Relaxed structures: F-43m YPtSb(110) on P21/m TiS3(10-1)

2 cells of YPtSb(110) on 2 of TiS3(10-1), with [001] along [010]; the film is strained by +3.7% and +2.8% in the plane and −2.5% along its normal. The learned potential PET-MAD placed the film on the substrate, for up to three pairs of terminations. DFT then relaxed up to 6 Å on each side of the interface, with the rest of the substrate held and the rest of the film rigid, and the same atoms of each slab alone.

The interface (20 Pt, 60 S, 20 Sb, 20 Ti and 20 Y atoms), relaxed in r2SCAN+rVV10:
140
Lattice="6.8057 0 0 0 9.5479 0 0 0 57.6" pbc="T T F"
S 0.852 6.166 6.822
S 4.255 6.166 6.822
S 0.847 2.989 7.003
S 4.25 2.989 7.003
S 2.553 8.893 7.142
S 5.955 8.893 7.142
Ti 2.552 4.705 7.671
Ti 5.955 4.705 7.671
Ti 0.85 7.973 8.694
Ti 4.253 7.973 8.694
S 2.553 0.204 8.991
S 5.956 0.204 8.991
S 0.852 3.477 8.999
S 4.255 3.477 8.999
S 2.554 6.388 9.491
S 5.957 6.388 9.491
S 0.851 8.185 11.359
S 4.253 8.185 11.359
S 2.552 1.445 11.746
S 5.955 1.445 11.746
S 0.851 4.786 11.736
S 4.253 4.786 11.736
Ti 2.552 6.562 12.074
Ti 5.955 6.562 12.074
Ti 0.851 0.463 13.277
Ti 4.253 0.463 13.277
S 2.552 2.239 13.614
S 5.955 2.239 13.614
S 0.851 5.58 13.604
S 4.253 5.58 13.604
S 2.552 8.388 13.991
S 5.955 8.388 13.991
S 0.851 0.649 15.924
S 4.253 0.649 15.924
S 2.552 3.457 16.311
S 5.955 3.457 16.311
S 0.851 6.798 16.301
S 4.253 6.798 16.301
Ti 2.552 8.574 16.638
Ti 5.955 8.574 16.638
Ti 0.851 2.474 17.841
Ti 4.253 2.474 17.841
S 2.552 4.25 18.178
S 5.955 4.25 18.178
S 0.851 7.592 18.168
S 4.253 7.592 18.168
S 2.552 0.852 18.555
S 5.955 0.852 18.555
S 0.851 2.661 20.488
S 4.253 2.661 20.488
S 2.552 5.469 20.875
S 5.955 5.469 20.875
S 0.851 8.81 20.865
S 4.253 8.81 20.865
Ti 2.552 1.038 21.202
Ti 5.955 1.038 21.202
Ti 0.851 4.486 22.405
Ti 4.253 4.486 22.405
S 0.851 0.056 22.733
S 4.253 0.056 22.733
S 2.552 6.262 22.743
S 5.955 6.262 22.743
S 5.949 2.831 23.105
S 2.558 2.858 23.133
S 4.27 4.634 24.978
S 0.813 4.715 25.055
S 0.879 1.25 25.384
S 5.967 7.469 25.451
Ti 5.976 2.983 25.613
Ti 2.496 3.071 25.722
S 2.564 7.474 25.67
S 4.231 1.556 26.059
Ti 4.193 6.271 26.727
Ti 0.81 6.484 26.963
S 0.773 2.056 27.263
S 5.751 8.197 27.345
S 2.594 4.738 27.724
S 5.912 5 27.98
S 1.969 8.037 28.5
S 4.067 1.152 29.151
Y 4.086 3.618 29.9
Y 4.161 8.273 30.078
Pt 5.975 5.832 30.39
Pt 6.08 1.137 30.546
Sb 0.695 3.4 30.508
Sb 0.612 8.244 30.549
Pt 2.711 3.492 32.527
Sb 4.326 5.843 32.499
Pt 2.67 8.209 32.538
Y 1.12 1.093 32.643
Sb 4.378 1.107 32.589
Y 1.002 5.813 32.566
Pt 6.054 1.077 34.823
Sb 0.948 3.465 34.824
Y 4.398 3.464 34.824
Pt 6.054 5.851 34.823
Sb 0.948 8.239 34.824
Y 4.398 8.238 34.824
Y 0.995 1.077 37.087
Sb 4.351 1.078 37.088
Pt 2.651 3.464 37.087
Y 0.995 5.851 37.087
Sb 4.351 5.852 37.088
Pt 2.651 8.238 37.087
Pt 6.054 1.077 39.351
Sb 0.948 3.465 39.352
Y 4.398 3.464 39.351
Pt 6.054 5.851 39.351
Sb 0.948 8.239 39.352
Y 4.398 8.238 39.351
Y 0.995 1.077 41.615
Sb 4.351 1.078 41.615
Pt 2.651 3.464 41.614
Y 0.995 5.851 41.615
Sb 4.351 5.852 41.615
Pt 2.651 8.238 41.614
Pt 6.054 1.077 43.878
Sb 0.948 3.465 43.879
Y 4.398 3.464 43.879
Pt 6.054 5.851 43.878
Sb 0.948 8.239 43.879
Y 4.398 8.238 43.879
Y 0.995 1.077 46.142
Sb 4.351 1.078 46.143
Pt 2.651 3.464 46.142
Y 0.995 5.851 46.142
Sb 4.351 5.852 46.143
Pt 2.651 8.238 46.142
Pt 6.095 1.079 48.422
Sb 0.923 3.463 48.385
Y 4.435 3.466 48.401
Pt 6.095 5.853 48.422
Sb 0.923 8.237 48.385
Y 4.435 8.239 48.401
Pt 2.665 3.462 50.431
Pt 2.665 8.236 50.431
Y 1.023 1.076 50.614
Y 1.023 5.85 50.614
Sb 4.321 1.079 50.724
Sb 4.321 5.853 50.724

The slab of P21/m TiS3(10-1) alone (60 S and 20 Ti atoms), relaxed in r2SCAN+rVV10:
80
Lattice="6.8057 0 0 0 9.5479 0 0 0 34.56" pbc="T T F"
S 0.852 6.166 6.86
S 4.255 6.166 6.86
S 0.847 2.989 7.041
S 4.25 2.989 7.041
S 2.553 8.893 7.18
S 5.955 8.893 7.18
Ti 2.552 4.705 7.71
Ti 5.955 4.705 7.71
Ti 0.85 7.973 8.733
Ti 4.253 7.973 8.733
S 2.553 0.204 9.03
S 5.956 0.204 9.03
S 0.852 3.477 9.038
S 4.255 3.477 9.038
S 2.554 6.388 9.53
S 5.957 6.388 9.53
S 0.851 8.185 11.398
S 4.253 8.185 11.398
S 2.552 1.445 11.785
S 5.955 1.445 11.785
S 0.851 4.786 11.775
S 4.253 4.786 11.775
Ti 2.552 6.562 12.113
Ti 5.955 6.562 12.113
Ti 0.851 0.463 13.316
Ti 4.253 0.463 13.316
S 0.851 5.58 13.643
S 4.253 5.58 13.643
S 2.552 2.239 13.653
S 5.955 2.239 13.653
S 2.552 8.388 14.03
S 5.955 8.388 14.03
S 0.851 0.649 15.963
S 4.253 0.649 15.963
S 2.552 3.457 16.349
S 5.955 3.457 16.349
S 0.851 6.798 16.34
S 4.253 6.798 16.34
Ti 2.552 8.574 16.677
Ti 5.955 8.574 16.677
Ti 0.851 2.474 17.88
Ti 4.253 2.474 17.88
S 2.552 4.25 18.217
S 5.955 4.25 18.217
S 0.851 7.592 18.207
S 4.253 7.592 18.207
S 2.552 0.852 18.594
S 5.955 0.852 18.594
S 0.851 2.661 20.527
S 4.253 2.661 20.527
S 2.552 5.469 20.914
S 5.955 5.469 20.914
S 0.851 8.81 20.904
S 4.253 8.81 20.904
Ti 2.552 1.038 21.241
Ti 5.955 1.038 21.241
Ti 0.851 4.486 22.444
Ti 4.253 4.486 22.444
S 0.851 0.056 22.771
S 4.253 0.056 22.771
S 2.552 6.262 22.782
S 5.955 6.262 22.782
S 2.552 2.853 23.156
S 5.955 2.853 23.156
S 0.85 4.661 25.025
S 4.252 4.661 25.025
S 0.852 1.281 25.549
S 4.255 1.281 25.549
S 5.956 7.578 25.549
S 2.553 7.579 25.55
Ti 2.551 3.064 25.83
Ti 5.954 3.064 25.83
Ti 0.847 6.326 26.874
Ti 4.25 6.326 26.874
S 0.847 2.161 27.39
S 4.25 2.161 27.39
S 2.546 8.051 27.543
S 5.949 8.052 27.542
S 2.551 4.862 27.721
S 5.954 4.862 27.722

The strained slab of F-43m YPtSb(110) alone (20 Pt, 20 Sb and 20 Y atoms), relaxed in r2SCAN+rVV10:
60
Lattice="6.8057 0 0 0 9.5479 0 0 0 33.6" pbc="T T F"
Sb 0.868 3.475 6.529
Sb 0.868 8.249 6.529
Y 4.349 3.475 6.663
Y 4.348 8.249 6.662
Pt 5.951 1.087 6.868
Pt 5.951 5.862 6.868
Y 0.956 1.088 8.862
Sb 4.243 1.088 8.888
Pt 2.662 3.475 8.888
Y 0.956 5.862 8.862
Sb 4.243 5.862 8.888
Pt 2.662 8.249 8.888
Pt 5.992 1.088 11.142
Sb 0.886 3.476 11.143
Y 4.336 3.474 11.143
Pt 5.992 5.862 11.142
Sb 0.886 8.249 11.143
Y 4.336 8.248 11.143
Y 0.933 1.087 13.407
Sb 4.289 1.089 13.407
Pt 2.59 3.474 13.406
Y 0.933 5.861 13.407
Sb 4.289 5.863 13.407
Pt 2.59 8.248 13.406
Pt 5.992 1.088 15.67
Sb 0.886 3.476 15.671
Y 4.336 3.474 15.671
Pt 5.992 5.862 15.67
Sb 0.886 8.249 15.671
Y 4.336 8.248 15.671
Y 0.933 1.087 17.934
Sb 4.289 1.089 17.935
Pt 2.59 3.474 17.934
Y 0.933 5.861 17.934
Sb 4.289 5.863 17.935
Pt 2.59 8.248 17.934
Pt 5.992 1.088 20.197
Sb 0.886 3.476 20.198
Y 4.336 3.474 20.198
Pt 5.992 5.862 20.197
Sb 0.886 8.249 20.198
Y 4.336 8.248 20.198
Y 0.933 1.087 22.462
Sb 4.289 1.089 22.462
Pt 2.59 3.474 22.461
Y 0.933 5.861 22.462
Sb 4.289 5.863 22.462
Pt 2.59 8.248 22.461
Pt 6.033 1.089 24.742
Sb 0.861 3.474 24.705
Y 4.373 3.476 24.72
Pt 6.033 5.863 24.742
Sb 0.861 8.248 24.705
Y 4.373 8.25 24.72
Pt 2.603 3.473 26.751
Pt 2.603 8.246 26.751
Y 0.961 1.086 26.934
Y 0.961 5.86 26.934
Sb 4.259 1.089 27.044
Sb 4.259 5.863 27.044
